Relaxed structures from a DFT study of Tc on C's site in C (Fd-3m)

They can include metastable forms and reference structures, such as a clean host or a free molecule. Learned potentials proposed many of the starting structures, and made any amorphous part.

A periodic cell (C255Tc, charge +1, net moment 2 μB), relaxed in DD-r2SCAN (17.3% exact exchange):
256
Lattice="-7.0913 7.0913 7.0913 7.0913 -7.0913 7.0913 7.0913 7.0913 -7.0913" pbc="T T T"
C 6.201 6.203 -6.199
C 7.085 5.321 -5.317
C 5.316 7.091 -5.314
C 6.201 4.432 -4.431
C 4.431 6.205 -4.429
C 3.548 3.546 -3.544
C 7.086 3.546 -3.546
C 5.317 5.318 -3.545
C 3.549 7.096 -3.544
C 2.666 2.662 -2.656
C 4.433 4.432 -2.659
C 7.971 4.434 -2.662
C 2.668 6.215 -2.658
C 6.203 6.205 -2.661
C 4.433 7.979 -2.661
C 3.548 1.774 -1.772
C 7.086 1.772 -1.772
C 5.318 3.541 -1.777
C 8.857 3.546 -1.771
C 1.789 3.554 -1.764
C 3.549 5.321 -1.773
C 7.089 5.316 -1.777
C 1.774 7.096 -1.773
C 5.318 7.091 -1.776
C 3.544 8.865 -1.776
C 10.588 1.759 -1.725
C 2.663 0.889 -0.884
C 6.201 0.887 -0.886
C 4.433 2.659 -0.886
C 7.971 2.656 -0.884
C 2.668 4.437 -0.881
C 6.204 4.422 -0.896
C 0.89 6.215 -0.881
C 4.434 6.203 -0.891
C 2.656 7.981 -0.891
C 9.712 0.88 -0.849
C 0.922 2.665 -0.849
C 0 -0.001 0.006
C 3.545 0.005 -0.002
C 7.085 0.001 0.003
C 10.627 -0.009 0.018
C 1.79 1.775 0.018
C 5.317 1.773 0
C 8.845 1.77 0.019
C 3.549 3.545 0.003
C 7.089 3.541 -0.002
C 0.007 3.554 0.018
C 1.775 5.322 0.004
C 5.32 5.3 -0.018
C -0.002 7.096 0.003
C 3.543 7.09 -0.005
C 1.753 8.867 -0.018
C 6.21 6.168 0.85
C 2.621 9.757 0.85
C 2.653 -0.877 0.882
C 6.201 -0.881 0.885
C 9.744 -0.892 0.897
C 0.887 0.889 0.892
C 4.431 0.889 0.887
C 7.966 0.886 0.897
C 11.519 0.884 0.895
C -0.885 2.662 0.895
C 2.668 2.66 0.897
C 6.203 2.657 0.887
C 9.747 2.656 0.892
C 0.89 4.437 0.897
C 4.434 4.427 0.885
C 7.982 4.422 0.882
C -0.887 6.215 0.897
C 2.66 6.207 0.889
C 0.88 7.981 0.885
C 4.432 7.979 0.87
C 0.875 11.528 0.882
C 5.331 7.044 1.726
C 3.497 8.877 1.726
C 3.536 -1.755 1.765
C 7.091 -1.767 1.772
C 10.636 -1.776 1.778
C 1.769 0.005 1.774
C 5.316 0.004 1.773
C 8.86 0.001 1.778
C -0.001 1.774 1.777
C 3.549 1.774 1.778
C 7.086 1.772 1.778
C 10.635 1.772 1.777
C -1.773 3.546 1.777
C 1.774 3.545 1.778
C 5.318 3.542 1.773
C 8.866 3.541 1.774
C -0.002 5.321 1.778
C 3.543 5.313 1.772
C 7.099 5.301 1.765
C -1.773 7.096 1.778
C 1.766 7.09 1.772
C -0.005 8.865 1.773
C -1.775 10.633 1.778
C 1.754 10.645 1.765
C 9.755 -2.657 2.663
C 2.621 -2.622 2.653
C 6.203 -2.642 2.661
C 0.875 -0.877 2.659
C 4.428 -0.878 2.657
C 7.979 -0.881 2.663
C -0.889 0.888 2.661
C 2.658 0.889 2.66
C 6.202 0.888 2.661
C 9.749 0.887 2.662
C -2.659 2.657 2.661
C 0.885 2.659 2.662
C 4.433 2.657 2.661
C 7.976 2.657 2.66
C -0.888 4.432 2.662
C 2.656 4.427 2.663
C 6.206 4.424 2.657
C -2.658 6.205 2.66
C 0.88 6.203 2.663
C 4.432 6.188 2.661
C -0.889 7.979 2.661
C 2.641 7.979 2.661
C -2.659 9.749 2.661
C 0.877 9.753 2.657
C 3.497 -3.498 3.533
C 1.753 -1.755 3.544
C 5.317 -1.762 3.546
C 8.881 -1.755 3.549
C -0.006 0.004 3.545
C 3.544 0.004 3.545
C 7.091 0.004 3.547
C -1.774 1.773 3.546
C 1.772 1.773 3.546
C 5.317 1.773 3.546
C 8.863 1.773 3.546
C -3.543 3.541 3.545
C -0.006 3.541 3.547
C 3.544 3.542 3.547
C 7.091 3.542 3.545
C -1.774 5.318 3.546
C 1.753 5.3 3.549
C 5.317 5.307 3.546
C -3.543 7.091 3.545
C -0.005 7.091 3.547
C -1.774 8.864 3.546
C 1.76 8.864 3.546
C 7.137 -3.498 3.559
C 3.497 7.044 3.559
C 4.432 -2.642 4.432
C 8.013 -2.622 4.439
C 2.656 -0.881 4.429
C 6.206 -0.878 4.435
C 0.885 0.887 4.43
C 4.432 0.888 4.431
C 7.976 0.889 4.432
C -0.889 2.657 4.431
C 2.658 2.657 4.432
C 6.202 2.657 4.431
C 9.749 2.659 4.43
C -2.66 4.432 4.43
C 0.875 4.422 4.433
C 4.428 4.424 4.435
C 7.979 4.427 4.429
C -4.428 6.203 4.429
C -0.89 6.205 4.432
C 2.621 6.168 4.439
C 6.203 6.188 4.432
C -2.659 7.979 4.431
C 0.877 7.975 4.435
C -0.889 9.749 4.431
C 2.641 9.75 4.432
C 6.375 -4.261 4.604
C 4.259 7.806 4.604
C 3.543 -1.767 5.32
C 7.099 -1.755 5.327
C 1.774 0.001 5.314
C 5.318 0.004 5.32
C -0.001 1.772 5.315
C 3.549 1.772 5.315
C 7.086 1.774 5.315
C -1.775 3.546 5.315
C 1.769 3.541 5.318
C 5.316 3.542 5.32
C 8.86 3.545 5.314
C -3.546 5.321 5.314
C -0.006 5.316 5.318
C 3.536 5.301 5.327
C 7.091 5.313 5.32
C -5.314 7.09 5.32
C -1.775 7.096 5.315
C 1.754 7.083 5.327
C 7.137 -5.305 5.366
C 5.331 -3.498 5.366
C 5.304 7.044 5.366
C 6.203 -6.204 6.222
C 4.432 -4.433 6.222
C 2.66 -2.661 6.204
C 6.21 -2.622 6.242
C 0.89 -0.892 6.196
C 4.434 -0.881 6.208
C -0.885 0.884 6.197
C 2.668 0.886 6.195
C 6.203 0.889 6.205
C -2.663 2.662 6.197
C 0.887 2.656 6.2
C 4.431 2.657 6.205
C 7.966 2.66 6.195
C -4.439 4.437 6.196
C -0.891 4.434 6.2
C 2.653 4.422 6.21
C 6.201 4.427 6.208
C -2.661 6.215 6.195
C 0.875 6.2 6.21
C 4.425 6.168 6.242
C 5.317 -5.318 7.103
C 3.543 -3.545 7.098
C 1.775 -1.776 7.088
C 5.32 -1.755 7.11
C 0.007 -0.009 7.074
C 3.549 0.001 7.089
C -1.774 1.773 7.08
C 1.79 1.77 7.074
C 5.317 1.773 7.092
C 0 3.546 7.086
C 3.545 3.541 7.095
C 7.085 3.545 7.089
C -3.556 3.554 7.074
C -5.323 5.322 7.088
C -1.777 5.336 7.074
C 1.768 5.315 7.095
C 5.315 5.3 7.11
C 0.922 0.88 7.941
C -2.667 4.469 7.941
C 4.434 -2.657 7.983
C 2.668 -0.892 7.973
C 4.433 0.887 7.978
C -0.889 2.658 7.961
C 2.663 2.656 7.976
C 6.201 2.659 7.978
C 0.883 4.43 7.98
C 4.43 4.422 7.988
C 0.046 1.759 8.817
C -1.787 3.593 8.817
C 3.549 -1.776 8.865
C 1.789 -0.009 8.856
C 3.548 1.772 8.864
C 1.777 3.546 8.864
C -0.716 0.715 9.58
C -2.832 2.831 9.58
C 0.922 -0.923 9.745
C 2.666 0.884 9.748
C 2.668 -2.669 9.751
C 0.902 2.658 9.752
C 1.79 -1.791 10.635
C 0.046 -0.047 10.624
Tc -1.774 1.773 10.638
C 1.783 1.773 10.637
C 0.902 0.887 11.523
C 0.883 -0.885 13.295

A periodic cell (C255Tc, net moment 1 μB), relaxed in DD-r2SCAN (17.3% exact exchange):
256
Lattice="-7.0913 7.0913 7.0913 7.0913 -7.0913 7.0913 7.0913 7.0913 -7.0913" pbc="T T T"
C 7.088 7.091 -7.088
C 6.2 6.202 -6.2
C 7.085 5.322 -5.318
C 5.316 7.091 -5.316
C 6.202 4.432 -4.431
C 4.432 6.205 -4.43
C 6.201 7.98 -4.431
C 3.547 3.546 -3.544
C 7.088 3.546 -3.546
C 5.317 5.318 -3.545
C 3.55 7.097 -3.544
C 2.663 2.662 -2.657
C 4.433 4.432 -2.66
C 7.972 4.435 -2.662
C 2.67 6.217 -2.659
C 6.203 6.205 -2.661
C 4.433 7.98 -2.66
C 2.659 9.749 -2.66
C 3.547 1.774 -1.773
C 7.088 1.772 -1.773
C 5.319 3.54 -1.778
C 8.86 3.545 -1.774
C 1.787 3.555 -1.765
C 3.55 5.322 -1.773
C 7.09 5.315 -1.778
C 1.776 7.097 -1.772
C 5.318 7.091 -1.775
C 3.545 8.865 -1.774
C 10.596 1.756 -1.733
C 2.661 0.889 -0.885
C 6.202 0.887 -0.887
C 9.717 0.883 -0.853
C 13.29 0.886 -0.876
C 0.918 2.663 -0.853
C 4.433 2.658 -0.887
C 7.973 2.656 -0.885
C 2.667 4.437 -0.881
C 6.204 4.42 -0.898
C 0.891 6.216 -0.88
C 4.434 6.202 -0.89
C 7.981 6.2 -0.895
C 2.658 7.981 -0.889
C 6.206 7.975 -0.891
C 3.544 0.006 -0.004
C 7.086 0.001 0.003
C 10.628 -0.01 0.016
C 1.788 1.776 0.016
C 5.317 1.773 -0.001
C 8.847 1.769 0.016
C 3.549 3.544 0.003
C 7.091 3.539 -0.004
C 0.006 3.555 0.016
C 1.776 5.322 0.004
C 5.321 5.297 -0.019
C -0.001 7.097 0.005
C 3.546 7.091 -0.002
C 7.098 7.081 -0.015
C 1.756 8.868 -0.016
C 6.208 6.163 0.849
C 2.652 -0.875 0.881
C 6.201 -0.88 0.884
C 9.745 -0.891 0.896
C 0.886 0.889 0.89
C 4.431 0.889 0.886
C 7.968 0.887 0.896
C 11.52 0.884 0.892
C -0.885 2.662 0.892
C 2.667 2.659 0.896
C 6.204 2.656 0.886
C 9.749 2.656 0.89
C 0.89 4.437 0.896
C 4.434 4.425 0.884
C 7.982 4.421 0.881
C -0.887 6.217 0.898
C 2.661 6.206 0.89
C 0.882 7.981 0.886
C 4.436 7.977 0.877
C -0.889 9.749 0.888
C 2.625 9.754 0.854
C 0.876 11.528 0.882
C 5.338 7.037 1.726
C 3.505 8.881 1.734
C 3.535 -1.752 1.764
C 7.09 -1.766 1.773
C 10.636 -1.776 1.778
C 1.767 0.006 1.773
C 5.316 0.005 1.772
C 8.861 0.001 1.778
C -0.002 1.774 1.775
C 3.548 1.774 1.777
C 7.086 1.772 1.777
C 10.636 1.772 1.775
C -1.773 3.546 1.776
C 1.774 3.544 1.778
C 5.318 3.541 1.772
C 8.867 3.539 1.773
C -0.002 5.322 1.778
C 3.545 5.311 1.773
C 7.1 5.298 1.764
C -1.773 7.097 1.779
C 1.769 7.091 1.775
C -0.003 8.865 1.774
C -1.775 10.631 1.779
C 1.756 10.647 1.766
C 6.368 7.804 2.495
C 9.754 -2.656 2.663
C 2.62 -2.618 2.656
C 6.203 -2.641 2.661
C 0.874 -0.875 2.659
C 4.428 -0.877 2.657
C 7.98 -0.88 2.662
C 2.657 0.889 2.66
C 6.202 0.889 2.661
C 9.751 0.887 2.661
C -2.658 2.657 2.661
C 0.884 2.658 2.661
C 4.432 2.657 2.661
C 7.977 2.656 2.66
C -0.888 4.432 2.662
C 2.655 4.425 2.662
C 6.207 4.423 2.657
C 9.761 4.42 2.659
C -2.658 6.205 2.66
C 0.881 6.202 2.663
C 4.432 6.186 2.661
C 8.014 6.163 2.656
C -0.889 7.98 2.662
C 2.648 7.977 2.664
C -2.659 9.748 2.662
C 0.88 9.753 2.658
C 3.497 -3.492 3.525
C 1.752 -1.752 3.542
C 5.317 -1.76 3.546
C 8.883 -1.752 3.55
C -0.007 0.005 3.545
C 3.543 0.005 3.545
C 7.091 0.005 3.547
C -1.774 1.773 3.546
C 1.771 1.773 3.546
C 5.317 1.773 3.546
C 8.864 1.773 3.546
C -3.541 3.54 3.545
C -0.007 3.54 3.547
C 3.543 3.541 3.547
C 7.091 3.541 3.545
C -1.774 5.318 3.546
C 1.752 5.297 3.55
C 5.317 5.306 3.546
C 8.883 5.297 3.542
C 7.138 7.037 3.525
C -3.544 7.091 3.545
C -0.003 7.091 3.547
C -1.774 8.864 3.546
C 1.766 8.864 3.546
C 7.138 -3.492 3.567
C 3.497 7.037 3.567
C 4.432 -2.641 4.431
C 8.014 -2.618 4.436
C 2.655 -0.88 4.43
C 6.207 -0.877 4.435
C 0.884 0.887 4.431
C 4.432 0.889 4.431
C 7.977 0.889 4.432
C -0.89 2.657 4.431
C 2.657 2.656 4.432
C 6.202 2.657 4.431
C -2.66 4.432 4.431
C 0.874 4.42 4.433
C 4.428 4.423 4.435
C 7.98 4.425 4.43
C -4.429 6.202 4.429
C -0.889 6.205 4.432
C 2.62 6.163 4.436
C 6.203 6.186 4.431
C -2.659 7.98 4.43
C 0.88 7.975 4.435
C -0.889 9.748 4.43
C 2.648 9.751 4.428
C 6.368 -4.259 4.597
C 4.267 7.804 4.597
C 3.545 -1.766 5.319
C 7.1 -1.752 5.328
C 1.774 0.001 5.315
C 5.318 0.005 5.32
C -0.002 1.772 5.317
C 3.548 1.772 5.315
C 7.086 1.774 5.315
C -1.775 3.546 5.317
C 1.767 3.539 5.319
C 5.316 3.541 5.32
C 8.861 3.544 5.315
C -3.546 5.322 5.314
C -0.006 5.315 5.318
C 3.535 5.298 5.328
C 7.09 5.311 5.319
C -5.317 7.091 5.317
C -1.775 7.097 5.313
C 1.756 7.081 5.326
C 7.13 -5.302 5.358
C 5.338 -3.492 5.367
C 5.296 7.037 5.367
C 4.436 -4.432 6.215
C 2.661 -2.661 6.202
C 6.208 -2.618 6.243
C 4.434 -0.88 6.208
C 2.667 0.887 6.197
C 6.204 0.889 6.206
C -2.662 2.662 6.2
C 0.886 2.656 6.202
C 4.431 2.656 6.206
C 7.968 2.659 6.197
C -4.438 4.437 6.196
C -0.891 4.435 6.201
C 2.652 4.421 6.211
C 6.201 4.425 6.208
C -2.661 6.217 6.194
C 0.876 6.2 6.21
C 4.427 6.163 6.243
C 7.974 6.206 6.202
C 5.317 -5.319 7.097
C 3.546 -3.546 7.094
C 1.776 -1.777 7.088
C 5.321 -1.752 7.112
C 3.549 0.001 7.089
C -1.774 1.773 7.086
C 1.788 1.769 7.076
C 5.317 1.773 7.093
C -0.003 3.546 7.089
C 3.544 3.539 7.096
C 7.086 3.544 7.089
C -3.554 3.555 7.076
C -5.324 5.322 7.088
C -1.778 5.34 7.072
C 1.768 5.314 7.096
C 5.313 5.297 7.112
C 0.918 0.883 7.945
C -2.664 4.474 7.94
C 4.434 -2.656 7.982
C 2.667 -0.891 7.974
C 4.433 0.887 7.979
C -0.892 2.659 7.968
C 2.661 2.656 7.978
C 0.882 4.43 7.981
C 4.431 4.42 7.99
C 0.038 1.756 8.825
C -1.795 3.599 8.817
C 3.55 -1.776 8.865
C 1.787 -0.01 8.857
C 3.547 1.772 8.865
C 1.774 3.545 8.866
C -2.825 2.833 9.587
C 2.663 0.884 9.749
C 0.895 2.659 9.756
Tc -1.774 1.773 10.637
C 1.777 1.773 10.637
C 0.895 0.886 11.519

A periodic cell (C255Tc, charge -1), relaxed in DD-r2SCAN (17.3% exact exchange):
256
Lattice="-7.0913 7.0913 7.0913 7.0913 -7.0913 7.0913 7.0913 7.0913 -7.0913" pbc="T T T"
C 6.201 6.203 -6.2
C 7.085 5.322 -5.318
C 5.316 7.091 -5.316
C 6.202 4.432 -4.431
C 4.432 6.205 -4.43
C 3.547 3.546 -3.544
C 7.088 3.546 -3.547
C 5.317 5.318 -3.545
C 3.55 7.097 -3.544
C 2.663 2.661 -2.656
C 4.433 4.432 -2.66
C 7.972 4.434 -2.662
C 2.67 6.216 -2.659
C 6.203 6.205 -2.661
C 4.433 7.98 -2.66
C 3.547 1.774 -1.772
C 7.088 1.771 -1.772
C 5.319 3.54 -1.778
C 8.861 3.544 -1.774
C 1.789 3.555 -1.763
C 3.55 5.322 -1.773
C 7.09 5.315 -1.778
C 1.775 7.097 -1.773
C 5.319 7.091 -1.775
C 3.544 8.865 -1.775
C 10.589 1.749 -1.726
C 2.662 0.889 -0.884
C 6.202 0.887 -0.886
C 4.433 2.658 -0.886
C 7.972 2.656 -0.884
C 2.668 4.437 -0.881
C 6.203 4.42 -0.897
C 0.89 6.214 -0.881
C 4.434 6.203 -0.89
C 2.656 7.981 -0.89
C 9.711 0.885 -0.848
C 0.923 2.661 -0.848
C -0.003 0.002 0.003
C 3.545 0.006 -0.003
C 7.085 0 0.004
C 10.627 -0.009 0.017
C 1.792 1.778 0.021
C 5.317 1.773 0
C 8.843 1.768 0.021
C 3.55 3.545 0.004
C 7.09 3.54 -0.003
C 0.008 3.555 0.017
C 1.776 5.323 0.005
C 5.322 5.298 -0.02
C -0.001 7.097 0.004
C 3.547 7.093 -0.002
C 1.752 8.869 -0.02
C 6.205 6.167 0.849
C 2.62 9.752 0.849
C 2.653 -0.877 0.882
C 6.201 -0.882 0.885
C 9.745 -0.891 0.896
C 0.887 0.889 0.891
C 4.432 0.888 0.887
C 7.965 0.887 0.898
C 11.52 0.884 0.892
C -0.885 2.661 0.892
C 2.67 2.659 0.898
C 6.203 2.657 0.887
C 9.747 2.656 0.891
C 0.89 4.437 0.896
C 4.434 4.428 0.885
C 7.981 4.423 0.882
C -0.888 6.216 0.898
C 2.661 6.208 0.89
C 0.881 7.981 0.885
C 4.434 7.981 0.879
C 0.876 11.528 0.882
C 5.342 7.045 1.727
C 3.498 8.888 1.727
C 3.535 -1.756 1.764
C 7.088 -1.77 1.775
C 10.636 -1.777 1.779
C 1.768 0.006 1.773
C 5.316 0.002 1.773
C 8.859 0 1.779
C -0.001 1.774 1.776
C 3.55 1.774 1.779
C 7.085 1.771 1.779
C 10.636 1.771 1.775
C -1.773 3.546 1.776
C 1.775 3.545 1.779
C 5.319 3.543 1.773
C 8.867 3.54 1.773
C -0.001 5.322 1.779
C 3.547 5.316 1.775
C 7.099 5.301 1.764
C -1.772 7.097 1.779
C 1.769 7.093 1.775
C -0.003 8.865 1.773
C -1.775 10.631 1.779
C 1.755 10.646 1.764
C 6.201 -2.651 2.663
C 9.754 -2.657 2.663
C 2.62 -2.621 2.658
C 0.874 -0.875 2.66
C 4.429 -0.882 2.657
C 7.979 -0.882 2.663
C -0.89 0.889 2.661
C 2.659 0.888 2.66
C 6.201 0.887 2.662
C 9.75 0.887 2.661
C -2.658 2.657 2.661
C 0.885 2.658 2.661
C 4.433 2.658 2.662
C 7.976 2.657 2.66
C -0.888 4.432 2.661
C 2.656 4.428 2.663
C 6.206 4.427 2.657
C -2.659 6.205 2.66
C 0.881 6.203 2.663
C 4.434 6.197 2.663
C -0.889 7.98 2.662
C 2.65 7.981 2.663
C -2.659 9.748 2.662
C 0.88 9.753 2.657
C 3.498 -3.499 3.522
C 1.752 -1.753 3.541
C 5.317 -1.769 3.546
C -0.007 0.005 3.545
C 3.544 0.002 3.545
C 7.09 0.002 3.547
C -1.774 1.773 3.546
C 1.772 1.773 3.546
C 5.317 1.773 3.546
C 8.863 1.773 3.546
C -3.541 3.54 3.545
C -0.007 3.54 3.548
C 3.544 3.543 3.547
C 7.09 3.543 3.545
C -1.774 5.318 3.546
C 5.317 5.314 3.546
C -3.545 7.091 3.545
C -0.003 7.091 3.547
C -1.774 8.864 3.546
C 1.767 8.864 3.546
C 7.137 -3.499 3.57
C 8.883 -1.753 3.551
C 1.752 5.298 3.551
C 3.498 7.045 3.57
C 4.434 -2.651 4.43
C 8.015 -2.621 4.434
C 2.656 -0.882 4.429
C 6.206 -0.882 4.435
C 0.885 0.887 4.431
C 4.433 0.887 4.43
C 7.976 0.888 4.432
C -0.89 2.657 4.431
C 2.659 2.657 4.432
C 6.201 2.658 4.43
C 9.75 2.658 4.431
C -2.66 4.432 4.431
C 0.874 4.42 4.432
C 4.429 4.427 4.435
C 7.979 4.428 4.429
C -4.429 6.203 4.429
C -0.889 6.205 4.432
C 2.62 6.167 4.434
C 6.201 6.197 4.43
C -2.659 7.98 4.43
C 0.88 7.975 4.435
C -0.889 9.748 4.43
C 2.65 9.748 4.43
C 6.368 -4.268 4.596
C 4.267 7.814 4.596
C 3.547 -1.77 5.317
C 7.099 -1.756 5.328
C 1.775 0 5.313
C 5.319 0.002 5.319
C -0.001 1.771 5.317
C 3.55 1.771 5.313
C 7.085 1.774 5.313
C -1.775 3.546 5.317
C 1.768 3.54 5.319
C 5.316 3.543 5.319
C 8.859 3.545 5.313
C -3.547 5.322 5.313
C -0.007 5.315 5.319
C 3.535 5.301 5.328
C 7.088 5.316 5.317
C -5.317 7.093 5.317
C -1.775 7.097 5.313
C 1.755 7.082 5.328
C 7.137 -5.294 5.366
C 5.342 -3.499 5.366
C 5.293 7.045 5.366
C 6.201 -6.202 6.214
C 4.434 -4.435 6.214
C 2.661 -2.662 6.202
C 6.205 -2.621 6.243
C 0.89 -0.891 6.196
C 4.434 -0.882 6.207
C -0.885 0.884 6.2
C 2.67 0.887 6.194
C 6.203 0.888 6.205
C -2.663 2.661 6.2
C 0.887 2.656 6.201
C 4.432 2.657 6.205
C 7.965 2.659 6.194
C -4.438 4.437 6.196
C -0.891 4.434 6.201
C 2.653 4.422 6.21
C 6.201 4.428 6.207
C -2.66 6.216 6.194
C 0.876 6.2 6.21
C 4.429 6.167 6.243
C 5.317 -5.319 7.096
C 3.547 -3.548 7.094
C 1.776 -1.777 7.087
C 5.322 -1.753 7.112
C 0.008 -0.009 7.075
C 3.55 0 7.088
C -1.774 1.773 7.087
C 1.792 1.768 7.072
C 5.317 1.773 7.092
C -0.003 3.544 7.089
C 3.545 3.54 7.095
C 7.085 3.545 7.088
C -3.556 3.555 7.075
C -5.324 5.323 7.087
C -1.779 5.339 7.072
C 1.767 5.314 7.096
C 5.312 5.298 7.112
C 0.923 0.885 7.94
C -2.662 4.47 7.94
C 4.434 -2.657 7.982
C 2.668 -0.891 7.973
C 4.433 0.887 7.979
C -0.89 2.656 7.97
C 2.662 2.656 7.976
C 6.202 2.658 7.979
C 0.882 4.429 7.981
C 4.431 4.42 7.99
C 0.045 1.749 8.818
C -1.798 3.592 8.818
C 3.55 -1.777 8.865
C 1.789 -0.009 8.855
C 3.547 1.771 8.864
C 1.774 3.544 8.867
C -0.724 0.723 9.587
C -2.824 2.823 9.587
C 0.923 -0.925 9.749
C 2.663 0.884 9.749
C 2.67 -2.671 9.751
C 0.894 2.656 9.754
C 1.792 -1.793 10.632
C 0.046 -0.047 10.613
Tc -1.774 1.773 10.637
C 1.776 1.773 10.637
C 0.894 0.889 11.521
C 0.882 -0.883 13.293
